Relaxed structures: Fm-3m TiN(100) on Immm Li2PdO2(001)

5 cells of TiN(100) on 4 of Li2PdO2(001), with [011] along [100]; the film is strained by −0.1% and −0.2% in the plane and +0.3% along its normal. The learned potential PET-MAD placed the film on the substrate, for up to three pairs of terminations. DFT then relaxed up to 6 Å on each side of the interface, with the rest of the substrate held and the rest of the film rigid, and the same atoms of each slab alone.

The interface (40 Li, 30 N, 40 O, 20 Pd and 30 Ti atoms), relaxed in r2SCAN+rVV10:
160
Lattice="2.9884 0 0 0 14.9283 0 0 0 48" pbc="T T F"
Li 1.488 1.86 7.053
Li 1.488 5.592 7.053
Li 1.488 9.324 7.053
Li 1.488 13.056 7.053
O 1.492 3.725 7.184
O 1.492 7.457 7.184
O 1.492 11.189 7.184
O 1.492 14.921 7.184
Pd 2.988 3.728 8.538
Pd 2.988 7.46 8.538
Pd 2.988 11.192 8.538
Pd 2.988 14.924 8.538
O 1.493 3.729 9.939
O 1.493 7.461 9.939
O 1.493 11.193 9.939
O 1.493 14.925 9.939
Li 1.493 1.862 10.406
Li 1.493 5.594 10.406
Li 1.493 9.327 10.406
Li 1.493 13.059 10.406
Li 0.002 3.729 11.29
Li 0.002 7.461 11.29
Li 0.002 11.193 11.29
Li 0.002 14.925 11.29
O 0 1.863 11.744
O 0 5.595 11.744
O 0 9.327 11.744
O 0 13.059 11.744
Pd 1.494 1.866 13.125
Pd 1.494 5.598 13.125
Pd 1.494 9.33 13.125
Pd 1.494 13.062 13.125
O 0 1.866 14.512
O 0 5.598 14.512
O 0 9.33 14.512
O 0 13.062 14.512
Li 0 0 14.959
Li 0 3.732 14.959
Li 0 7.464 14.959
Li 0 11.196 14.959
Li 1.494 1.866 15.872
Li 1.494 5.598 15.872
Li 1.494 9.33 15.872
Li 1.494 13.062 15.872
O 1.494 0 16.318
O 1.494 3.732 16.318
O 1.494 7.464 16.318
O 1.494 11.196 16.318
Pd 0 0 17.705
Pd 0 3.732 17.705
Pd 0 7.464 17.705
Pd 0 11.196 17.705
O 1.494 0 19.092
O 1.494 3.732 19.092
O 1.494 7.464 19.092
O 1.494 11.196 19.092
Li 1.494 1.866 19.538
Li 1.494 5.598 19.538
Li 1.494 9.33 19.538
Li 1.494 13.062 19.538
Li 0 0 20.451
Li 0 3.732 20.451
Li 0 7.464 20.451
Li 0 11.196 20.451
O 0 1.866 20.898
O 0 5.598 20.898
O 0 9.33 20.898
O 0 13.062 20.898
Pd 1.494 1.866 22.285
Pd 1.494 5.598 22.285
Pd 1.494 9.33 22.285
Pd 1.494 13.062 22.285
O 2.988 1.867 23.66
O 2.988 5.525 23.7
O 2.988 9.331 23.657
O 2.988 13.137 23.7
Li 2.986 7.433 24.075
Li 2.987 11.229 24.075
Li 2.985 0.031 24.327
Li 2.985 3.703 24.328
Li 1.494 1.867 24.76
Li 1.492 9.331 24.953
Li 1.489 5.563 25.087
Li 1.489 13.099 25.086
O 1.491 7.46 25.419
O 1.491 11.203 25.418
O 1.485 0.24 25.693
O 1.485 3.494 25.692
Pd 2.984 7.669 26.814
Pd 2.984 10.998 26.814
Li 1.47 1.869 26.897
Pd 2.968 4.101 27.12
Pd 2.968 14.565 27.119
O 1.482 7.822 28.388
O 1.482 10.849 28.388
O 1.462 4.807 28.484
Li 2.929 9.334 28.542
O 1.462 13.863 28.483
Li 2.94 6.152 28.567
Li 2.94 12.516 28.567
Ti 1.46 4.763 30.384
Ti 1.465 7.829 30.406
Ti 1.465 10.841 30.406
Ti 1.46 13.907 30.384
N 2.954 0.423 30.525
N 2.954 3.32 30.526
N 2.956 6.321 30.505
N 2.959 9.335 30.481
N 2.957 12.35 30.505
Ti 1.46 1.871 30.67
N 1.462 7.841 32.534
N 1.462 10.83 32.534
N 1.46 1.871 32.614
N 1.461 4.858 32.572
Ti 2.956 6.329 32.583
Ti 2.956 9.335 32.579
Ti 2.956 12.341 32.582
N 1.461 13.812 32.572
Ti 2.954 0.33 32.654
Ti 2.954 3.413 32.654
N 2.955 0.37 34.743
Ti 1.46 1.871 34.696
N 2.955 3.372 34.743
Ti 1.461 4.859 34.698
N 2.955 6.355 34.718
Ti 1.461 7.861 34.668
N 2.955 9.335 34.711
Ti 1.461 10.809 34.668
N 2.955 12.316 34.718
Ti 1.461 13.811 34.698
Ti 2.954 0.379 36.834
N 1.462 1.871 36.804
Ti 2.954 3.365 36.834
N 1.462 4.856 36.804
Ti 2.954 6.35 36.834
N 1.462 7.842 36.804
Ti 2.954 9.336 36.834
N 1.462 10.828 36.804
Ti 2.954 12.322 36.834
N 1.462 13.813 36.804
N 2.956 0.377 38.936
Ti 1.46 1.87 38.915
N 2.956 3.363 38.936
Ti 1.46 4.856 38.915
N 2.956 6.349 38.936
Ti 1.46 7.841 38.915
N 2.956 9.335 38.936
Ti 1.46 10.827 38.915
N 2.956 12.32 38.936
Ti 1.46 13.813 38.915
Ti 2.957 0.377 40.919
Ti 2.957 3.362 40.919
Ti 2.957 6.348 40.919
Ti 2.957 9.334 40.919
Ti 2.957 12.319 40.919
N 1.464 1.872 41.103
N 1.464 4.857 41.103
N 1.464 7.843 41.103
N 1.464 10.829 41.103
N 1.464 13.814 41.103

The strained slab of Fm-3m TiN(100) alone (30 N and 30 Ti atoms), relaxed in r2SCAN+rVV10:
60
Lattice="2.9884 0 0 0 14.9283 0 0 0 24" pbc="T T F"
N 2.941 0.383 6.671
N 2.941 3.369 6.671
N 2.941 6.354 6.671
N 2.941 9.34 6.671
N 2.941 12.326 6.671
Ti 1.447 1.876 6.848
Ti 1.446 4.861 6.848
Ti 1.446 7.847 6.848
Ti 1.446 10.833 6.848
Ti 1.446 13.818 6.848
N 1.447 1.876 8.822
N 1.446 4.861 8.822
N 1.446 7.847 8.823
N 1.446 10.833 8.822
N 1.446 13.819 8.822
Ti 2.941 0.383 8.863
Ti 2.941 3.369 8.863
Ti 2.941 6.354 8.863
Ti 2.941 9.34 8.862
Ti 2.941 12.326 8.863
Ti 1.447 1.876 10.909
Ti 1.447 4.862 10.909
Ti 1.447 7.847 10.91
Ti 1.447 10.833 10.909
Ti 1.446 13.819 10.909
N 2.941 0.383 10.973
N 2.941 3.369 10.973
N 2.941 6.354 10.973
N 2.941 9.34 10.973
N 2.941 12.326 10.973
N 1.448 1.876 13.045
N 1.448 4.861 13.045
N 1.448 7.847 13.045
N 1.448 10.833 13.045
N 1.448 13.818 13.045
Ti 2.94 0.384 13.075
Ti 2.94 3.37 13.075
Ti 2.94 6.355 13.075
Ti 2.94 9.341 13.075
Ti 2.94 12.326 13.075
N 2.942 0.382 15.177
Ti 1.446 1.875 15.156
N 2.942 3.368 15.177
Ti 1.446 4.861 15.156
N 2.942 6.354 15.177
Ti 1.446 7.846 15.156
N 2.942 9.339 15.177
Ti 1.446 10.832 15.156
N 2.942 12.325 15.177
Ti 1.446 13.818 15.156
Ti 2.942 0.382 17.16
Ti 2.942 3.367 17.16
Ti 2.942 6.353 17.16
Ti 2.942 9.339 17.16
Ti 2.942 12.324 17.16
N 1.449 1.877 17.344
N 1.449 4.862 17.344
N 1.449 7.848 17.344
N 1.449 10.834 17.344
N 1.449 13.819 17.344
